Relaxed point defects in BaMg2O3 (Immm)

Each is one defect in a periodic cell, named by the atoms that it adds and removes. Nearby atoms may have rearranged, and its site needn't be the most stable one. Unless it was free, the lattice is the bulk crystal's, which may come from another functional.

One interstitial Fe atom (Ba9FeMg18O27, charge +2, atomic moments summing to 3.8 μB), loosely relaxed in r2SCAN:
55
Lattice="5.3898 6.262 5.2897 -5.3898 6.262 5.2897 5.3898 -6.262 5.2897" pbc="T T T"
Mg 1.814 -2.096 2.017
Mg -1.716 2.106 2.042
Mg 1.814 2.076 2
O 1.815 0.007 2.305
O 0.05 2.073 3.037
Ba 1.814 1.574 5.169
O 3.692 -4.117 5.293
Ba 1.816 -2.086 5.336
O 3.697 -0.075 5.293
O -3.574 4.165 5.278
O 0.102 4.165 5.337
O 3.529 4.165 5.336
Fe 1.816 4.169 6.035
Mg 3.671 -0.037 7.331
Mg 7.206 -0.008 7.288
Mg -0.041 8.369 7.331
Mg -0.185 4.167 7.412
Mg 3.815 4.167 7.413
O 7.205 -2.097 7.528
O 3.66 -2.097 7.643
O -0.015 2.097 7.57
O 3.645 2.098 7.569
O 7.205 2.062 7.596
O -0.016 6.235 7.57
O 3.646 6.235 7.57
O 1.815 4.167 7.982
O 1.816 -0.012 8.162
O 1.816 8.344 8.159
O 5.44 -0.003 8.324
O -1.858 4.166 8.341
O 5.488 4.166 8.342
O -1.809 8.335 8.325
Mg 1.815 -2.096 8.538
Mg 1.815 2.029 8.472
Mg -1.767 2.097 8.533
Mg 5.396 2.098 8.532
Mg -1.768 6.234 8.533
Mg 5.397 6.234 8.533
Mg 1.815 6.305 8.472
Mg 5.462 -2.096 8.554
Ba 0.031 0.016 10.543
Ba 3.599 0.015 10.542
Ba 7.205 0.478 10.46
O 1.816 2.071 10.51
O 1.816 6.261 10.509
Ba 0.033 8.315 10.543
Ba 3.598 8.316 10.544
O 5.328 2.145 10.582
Ba 0.04 4.167 10.605
Ba 3.592 4.167 10.605
O 5.324 6.186 10.583
Mg 5.349 6.225 12.621
O 5.36 4.166 12.933
O 3.581 6.259 13.615
Mg 3.558 4.166 13.844

One interstitial Fe atom (Ba9FeMg18O27, charge +4, atomic moments summing to 3.8 μB), loosely relaxed in r2SCAN:
55
Lattice="5.3898 6.262 5.2897 -5.3898 6.262 5.2897 5.3898 -6.262 5.2897" pbc="T T T"
Mg 1.803 -2.094 2.024
Mg -1.741 2.132 2.035
Mg 1.796 2.09 1.97
O 1.795 -0.009 2.4
O 0.037 2.093 3.002
Ba 1.791 1.42 4.891
O 3.673 -4.135 5.284
Ba 5.435 -2.075 5.35
O 3.71 -0.117 5.277
O -3.587 4.179 5.31
O 3.147 4.131 5.44
O 0.441 4.128 5.45
Fe 1.796 3.415 6.468
Mg 3.594 -0.138 7.282
Mg 7.192 0.055 7.297
O 0.324 2.302 7.303
O 3.199 2.322 7.264
Mg -0.05 8.397 7.326
Mg -0.156 4.367 7.429
Mg 3.742 4.369 7.426
O 7.185 -2.022 7.54
O 7.202 2.09 7.621
O -0.027 6.318 7.554
O 3.618 6.314 7.556
O 3.652 -2.103 7.69
O 1.8 -0.029 8.212
O 1.79 4.331 8.159
O 1.799 8.378 8.202
O 5.315 0.104 8.283
O -1.816 4.14 8.293
O 5.405 4.122 8.272
O -1.834 8.357 8.292
Mg -1.744 6.228 8.528
Mg 5.337 6.221 8.526
Mg 1.794 6.395 8.537
Mg 5.479 -2.099 8.559
Mg 1.78 1.908 8.603
Mg -1.822 2.118 8.575
Mg 5.463 2.117 8.59
O 1.8 2.004 10.541
O 1.798 6.347 10.549
Ba 0.006 -0.004 10.573
Ba 3.593 0.003 10.571
Ba 7.194 0.263 10.584
O 5.326 2.131 10.576
Ba 7.195 4.083 10.617
Ba 3.556 4.181 10.643
O 5.275 6.135 10.562
Ba -0.002 8.338 10.57
Ba 3.596 8.334 10.563
Mg 5.388 6.134 12.572
O 5.336 4.161 12.982
O 3.667 6.348 13.585
Mg 3.505 4.167 13.849
Mg 7.188 4.147 13.871

One interstitial Fe atom (Ba9FeMg18O27, atomic moments summing to 2.1 μB), loosely relaxed in r2SCAN:
55
Lattice="5.3898 6.262 5.2897 -5.3898 6.262 5.2897 5.3898 -6.262 5.2897" pbc="T T T"
Mg 1.796 2.032 2.042
Mg -1.736 2.125 2.06
O 1.798 -0.047 2.409
O 0.022 2.05 3.027
O 3.731 -4.085 5.302
O 3.736 -0.11 5.303
Ba 1.798 1.55 5.305
Ba -1.777 2.098 5.304
Ba 5.37 2.096 5.304
O -0.026 4.165 5.301
Fe 1.798 4.166 5.303
O 3.622 4.166 5.301
Ba -1.776 6.234 5.3
Ba 5.371 6.236 5.302
Mg 7.187 0.038 7.331
Mg 7.186 4.166 7.333
Mg -0.062 8.388 7.35
O 7.187 -2.096 7.402
Mg 3.654 -0.057 7.35
Mg 0.097 4.165 7.356
Mg 3.498 4.165 7.357
O 3.571 2.05 7.578
O 0.023 2.051 7.579
O 0.023 6.28 7.578
O 3.571 6.28 7.578
O 3.642 -2.097 7.665
O 7.187 2.116 7.699
O 1.797 -0.046 8.197
O -1.748 4.165 8.227
O 5.342 4.166 8.229
O 1.797 8.38 8.196
O 5.413 0.019 8.316
O -1.819 8.311 8.316
Mg 5.486 -2.096 8.535
Mg -1.735 2.125 8.545
Mg 5.328 2.126 8.545
O 1.797 4.166 8.49
Mg -1.735 6.204 8.547
Mg 5.329 6.205 8.545
Mg 1.797 2.033 8.563
Mg 1.797 6.301 8.563
Ba 7.186 0.516 10.591
O 1.797 1.945 10.593
O 5.251 2.177 10.593
Ba 0.074 4.167 10.59
Ba 3.521 4.166 10.591
Ba 7.186 4.171 10.591
O 5.248 6.154 10.592
O 1.798 6.387 10.592
O 1.797 10.429 10.593
Mg 5.33 6.206 12.639
O 5.343 4.166 12.955
O 3.572 6.28 13.605
Mg 3.499 4.165 13.825
Mg 7.187 4.167 13.852

One interstitial Fe atom (Ba9FeMg18O27, charge -2), loosely relaxed in r2SCAN:
55
Lattice="5.3898 6.262 5.2897 -5.3898 6.262 5.2897 5.3898 -6.262 5.2897" pbc="T T T"
Mg -1.749 2.115 2.045
Mg 1.794 2.052 2.02
O 1.796 -0.043 2.361
O 0.02 2.051 2.998
O 3.746 -4.111 5.3
O 3.745 -0.085 5.302
Ba 1.801 1.733 5.309
Ba -1.774 2.099 5.304
Ba 5.381 2.088 5.3
O 3.809 4.14 5.307
O -0.212 4.163 5.304
Fe 1.801 4.199 5.31
Ba -1.777 6.244 5.303
Ba 5.36 6.239 5.301
Mg 3.633 -0.045 7.334
Mg 7.189 0.016 7.32
Mg 0.121 4.168 7.299
Mg 3.472 4.161 7.305
Mg 7.187 4.166 7.318
Mg -0.047 8.376 7.336
O 7.19 -2.095 7.355
O 3.632 -2.097 7.64
O 3.573 2.047 7.611
O 0.017 2.052 7.609
O 0.013 6.284 7.618
O 3.584 6.282 7.612
O 7.186 2.111 7.651
O 1.797 -0.042 8.246
O 1.799 8.372 8.241
O 5.403 0.022 8.277
O -1.765 4.163 8.257
O 5.359 4.166 8.257
O -1.819 8.308 8.281
O 1.794 4.167 8.534
Mg 5.521 -2.092 8.597
Mg -1.752 2.112 8.556
Mg 1.795 2.053 8.579
Mg 5.341 2.115 8.557
Mg -1.756 6.215 8.56
Mg 5.35 6.218 8.562
Mg 1.799 6.277 8.574
Ba 7.176 0.359 10.591
O 1.789 1.975 10.59
O 5.233 2.154 10.592
Ba 0.059 4.162 10.59
Ba 3.535 4.154 10.585
Ba 7.188 4.169 10.598
O 5.239 6.18 10.594
O 1.806 6.347 10.592
O 1.797 10.433 10.588
Mg 5.353 6.218 12.625
O 5.353 4.165 12.927
O 3.584 6.278 13.57
Mg 3.468 4.16 13.889
Mg 7.187 4.166 13.858

One interstitial Fe atom (Ba9FeMg18O27, charge -1, atomic moments summing to 1.2 μB), loosely relaxed in r2SCAN:
55
Lattice="5.3898 6.262 5.2897 -5.3898 6.262 5.2897 5.3898 -6.262 5.2897" pbc="T T T"
Mg 1.797 2.046 2.033
Mg -1.745 2.118 2.05
O 1.798 -0.042 2.386
O 0.02 2.052 3.009
O 3.736 -4.1 5.302
O 3.735 -0.093 5.303
Ba 1.797 1.642 5.301
Ba -1.78 2.082 5.304
Ba 5.373 2.082 5.302
O -0.113 4.167 5.303
Fe 1.797 4.165 5.302
O 3.707 4.167 5.302
Ba -1.781 6.249 5.303
Ba 5.373 6.25 5.302
Mg 3.646 -0.049 7.341
Mg 7.187 0.024 7.322
Mg 0.102 4.166 7.336
Mg 3.492 4.166 7.336
Mg 7.187 4.166 7.324
Mg -0.051 8.38 7.34
O 7.188 -2.096 7.389
O 0.021 2.053 7.596
O 3.574 2.052 7.595
O 0.021 6.279 7.595
O 3.573 6.279 7.594
O 3.636 -2.096 7.657
O 7.187 2.112 7.674
O 1.797 -0.042 8.22
O -1.755 4.166 8.236
O 5.349 4.166 8.237
O 1.797 8.374 8.221
O 5.411 0.017 8.3
O -1.815 8.314 8.298
O 1.797 4.166 8.506
Mg 5.492 -2.097 8.558
Mg 1.797 2.046 8.573
Mg -1.745 2.118 8.553
Mg 5.338 2.118 8.554
Mg -1.743 6.214 8.554
Mg 5.338 6.213 8.553
Mg 1.797 6.286 8.572
Ba 7.188 0.43 10.593
O 1.797 1.972 10.593
O 5.247 2.16 10.592
Ba 0.058 4.165 10.591
Ba 3.537 4.166 10.591
Ba 7.186 4.162 10.592
O 5.249 6.17 10.592
O 1.796 6.359 10.592
O 1.797 10.428 10.592
Mg 5.338 6.214 12.63
O 5.349 4.166 12.947
O 3.574 6.279 13.588
Mg 3.493 4.166 13.848
Mg 7.187 4.166 13.86

One interstitial Fe atom (Ba9FeMg18O27, charge +1, atomic moments summing to 3 μB), relaxed in r2SCAN:
55
Lattice="5.3898 6.262 5.2897 -5.3898 6.262 5.2897 5.3898 -6.262 5.2897" pbc="T T T"
Mg 1.815 -2.096 2.037
Mg 1.815 2.038 2.045
Mg -1.715 2.125 2.053
O 1.815 -0.035 2.409
O 0.038 2.058 3.038
O 3.731 -4.078 5.292
Ba 1.814 -2.098 5.29
O 3.731 -0.115 5.291
Ba 1.813 1.504 5.291
Ba -1.768 2.082 5.292
O -3.573 4.165 5.292
O 0.013 4.166 5.293
Fe 1.815 4.165 5.292
O 3.617 4.165 5.291
Ba -5.379 6.249 5.291
Ba -1.772 6.249 5.292
Mg 3.675 -0.056 7.343
Mg 7.205 0.032 7.335
Mg -0.044 8.388 7.343
Mg 0.065 4.166 7.364
Mg 3.566 4.165 7.364
O 7.205 -2.096 7.474
O 0.038 2.057 7.545
O 3.592 2.057 7.544
O 0.039 6.274 7.545
O 3.592 6.274 7.543
O 3.65 -2.096 7.641
O 7.205 2.105 7.697
O 1.815 -0.035 8.173
O -1.74 4.166 8.231
O 5.371 4.166 8.23
O 1.815 8.367 8.174
O 5.428 0.012 8.329
O -1.798 8.319 8.328
O 1.815 4.166 8.399
Mg 1.816 -2.096 8.546
Mg 5.454 -2.096 8.51
Mg 1.815 2.038 8.538
Mg -1.715 2.125 8.53
Mg 5.345 2.126 8.529
Mg -1.715 6.206 8.529
Mg 5.345 6.206 8.529
Mg 1.816 6.294 8.538
Ba 7.206 0.567 10.58
O 1.816 1.972 10.581
O 5.288 2.183 10.581
Ba 0.094 4.165 10.58
Ba 3.538 4.167 10.581
O 5.289 6.147 10.581
O 1.814 6.362 10.581
Ba 0.011 8.346 10.581
Mg 5.345 6.206 12.633
O 5.371 4.166 12.932
O 3.592 6.273 13.619
Mg 3.566 4.165 13.799

One interstitial Fe atom (Ba9FeMg18O27, charge +3, atomic moments summing to 4.7 μB), loosely relaxed in r2SCAN:
55
Lattice="5.3898 6.262 5.2897 -5.3898 6.262 5.2897 5.3898 -6.262 5.2897" pbc="T T T"
Mg 1.814 -2.096 2.016
Mg -1.722 2.115 2.039
Mg 1.815 2.077 2
O 1.814 0.014 2.306
O 0.041 2.072 3.04
Ba 1.816 1.581 5.169
O 3.682 -4.125 5.287
Ba 1.815 -2.092 5.328
Ba 5.423 -2.095 5.327
O 3.683 -0.067 5.287
O -3.575 4.166 5.278
O 0.175 4.165 5.339
O 3.456 4.164 5.339
Fe 1.816 4.174 6.101
Mg 3.667 -0.046 7.329
Mg 7.205 -0.01 7.29
Mg -0.037 8.377 7.328
Mg -0.219 4.164 7.434
Mg 3.849 4.164 7.435
O 7.205 -2.097 7.527
O 3.629 2.119 7.55
O 3.627 6.211 7.547
O 3.661 -2.097 7.638
O 0.002 2.12 7.552
O 7.205 2.054 7.596
O 0.002 6.211 7.55
O 1.815 4.165 7.968
O 1.815 -0.01 8.164
O 1.816 8.341 8.163
O 5.431 -0.003 8.33
O -1.8 8.334 8.328
O -1.872 4.166 8.353
O 5.501 4.166 8.355
Mg 1.815 -2.096 8.536
Mg 5.463 -2.096 8.536
Mg 1.815 2.001 8.485
Mg -1.77 2.093 8.528
Mg 5.399 2.093 8.528
Mg -1.77 6.238 8.528
Mg 5.398 6.238 8.528
Mg 1.815 6.33 8.485
Ba 0.041 0.024 10.544
Ba 3.59 0.023 10.544
Ba 7.206 0.488 10.457
O 1.816 2.069 10.504
O 1.816 6.262 10.504
Ba 0.042 8.307 10.544
Ba 3.59 8.308 10.545
O 5.338 2.136 10.577
Ba 3.599 4.167 10.618
O 5.337 6.196 10.577
Mg 5.353 6.217 12.618
O 5.359 4.166 12.928
O 3.589 6.259 13.62
Mg 3.557 4.166 13.826
